Relaxed surfaces of Zr2Ni (I4/mcm)

Miller indices refer to the conventional cell with roughly a = 6.5 Å, c = 5.2 Å. A slab's termination, or an adsorbate's site, needn't be the most stable one. Unless it was free, the lattice is the bulk crystal's, which may come from another functional.

A (211) slab (6 Ni and 12 Zr atoms), relaxed in RPBE:
18
Lattice="5.3342 0 0 1.3957 8.3045 0 0 0 21.4072" pbc="T T F"
Ni 2.099 7.417 7.651
Zr 4.786 3.503 7.933
Zr 2.025 1.424 8.215
Zr 4.77 6.904 8.213
Ni 4.614 0.998 8.65
Zr 2.041 4.789 8.694
Ni 3.338 2.858 10.005
Zr 2.102 7.384 10.26
Zr 4.773 5.253 10.656
Zr 0.644 2.376 10.752
Zr 3.315 0.245 11.147
Ni 2.079 4.771 11.402
Zr 3.376 2.84 12.713
Ni 6.138 6.631 12.758
Zr 0.648 0.724 13.194
Zr 3.392 6.204 13.192
Zr 5.965 4.125 13.474
Ni 3.318 0.211 13.756

A (211) slab with O added as an adsorbate (6 Ni, 1 O and 12 Zr atoms), relaxed in RPBE with the first 10 atoms held:
19
Lattice="5.3342 0 0 1.3957 8.3045 0 0 0 21.4072" pbc="T T F"
Ni 2.099 7.417 6.401
Zr 4.786 3.503 6.683
Zr 2.025 1.424 6.965
Zr 4.77 6.904 6.963
Ni 4.614 0.998 7.4
Zr 2.041 4.789 7.444
Ni 3.338 2.858 8.755
Zr 2.102 7.384 9.01
Zr 4.773 5.253 9.406
Zr 0.644 2.376 9.502
Zr 3.315 0.224 9.864
Ni 2.101 4.743 10.152
Ni 6.18 6.646 11.459
Zr 3.342 2.802 11.558
Zr 0.616 0.699 11.941
Zr 3.451 6.111 12.031
Zr 5.948 4.204 12.294
Ni 3.283 0.182 12.452
O 4.016 4.299 12.981
